Relaxed structures from a DFT study of the reaction SiCl2SiCl3* → SiCl3* + SiCl2* on Si-terminated tetragonal MoSi2(112) precovered with 3.2 CH per nm²

They can include metastable forms and reference structures, such as a clean host or a free molecule. Learned potentials proposed many of the starting structures, and made any amorphous part.

A slab (C4H4Mo24Si60), relaxed in rev-vdW-DF2 with the first 48 atoms held:
92
Lattice="12.8556 0 0 -3.222 9.6417 0 0 0 27.5" pbc="T T F"
Si 3.178 3.18 6
Si 9.606 3.18 6
Si -0.039 6.394 6
Si 6.389 6.394 6
Si 3.172 9.608 6
Si 9.6 9.608 6
Si 5.609 2.397 6.673
Si 12.036 2.397 6.673
Si 2.392 5.611 6.673
Si 8.82 5.611 6.673
Si -0.825 8.825 6.673
Si 5.603 8.825 6.673
Mo 1.581 1.583 7.321
Mo 8.009 1.583 7.321
Mo 4.793 4.797 7.321
Mo 11.22 4.797 7.321
Mo 1.576 8.011 7.321
Mo 8.004 8.011 7.321
Si 3.982 0.769 7.968
Si 10.41 0.769 7.968
Si 0.765 3.983 7.968
Si 7.193 3.983 7.968
Si 3.977 7.197 7.968
Si 10.404 7.197 7.968
Si 3.196 3.199 8.641
Si 9.624 3.199 8.641
Si -0.02 6.413 8.641
Si 6.407 6.413 8.641
Si 3.191 9.627 8.641
Si 9.619 9.627 8.641
Mo 5.597 2.385 9.289
Mo 12.024 2.385 9.289
Mo 2.38 5.599 9.289
Mo 8.808 5.599 9.289
Mo -0.836 8.813 9.289
Mo 5.591 8.813 9.289
Si 1.57 1.571 9.937
Si 7.997 1.571 9.937
Si 4.781 4.785 9.937
Si 11.209 4.785 9.937
Si 1.564 7.999 9.937
Si 7.992 7.999 9.937
Si 4 0.787 10.609
Si 10.428 0.787 10.609
Si 0.784 4.001 10.609
Si 7.212 4.001 10.609
Si 3.995 7.215 10.609
Si 10.423 7.215 10.609
Mo 3.196 3.2 11.318
Mo 9.617 3.191 11.261
Mo -0.023 6.414 11.275
Mo 6.406 6.4 11.327
Mo 3.193 9.619 11.303
Mo 9.626 9.629 11.319
Si 5.604 2.398 11.891
Si 12.034 2.409 11.856
Si 2.402 5.604 11.854
Si 8.814 5.593 11.923
Si -0.832 8.82 11.921
Si 5.596 8.82 11.924
Si 1.574 1.598 12.646
Si 8.041 1.61 12.579
Si 11.222 4.826 12.591
Si 1.575 8.036 12.602
Si 8.024 8.009 12.636
Si 4.82 4.835 12.668
Mo 10.425 0.84 13.142
Mo 4 0.803 13.184
Mo 7.254 3.948 13.183
Mo 0.754 4.043 13.165
Mo 3.994 7.211 13.202
Mo 10.434 7.202 13.183
Si 12.67 0.049 13.886
Si 6.262 0.065 13.854
Si 9.609 3.188 13.876
Si 2.974 3.297 13.86
Si -0.104 6.41 13.908
Si 6.327 6.539 13.961
Si 11.923 2.583 14.347
Si 2.204 5.856 14.335
Si 5.711 2.451 14.407
Si 9.046 5.499 14.477
Si -0.626 8.765 14.458
Si 5.846 8.831 14.483
C 3.992 2.335 14.994
C 7.283 5.369 14.982
C -2.385 8.672 14.99
C 4.082 8.745 14.971
H 3.662 2.091 16.006
H 6.926 5.051 15.964
H -2.742 8.401 15.987
H 3.73 8.484 15.974
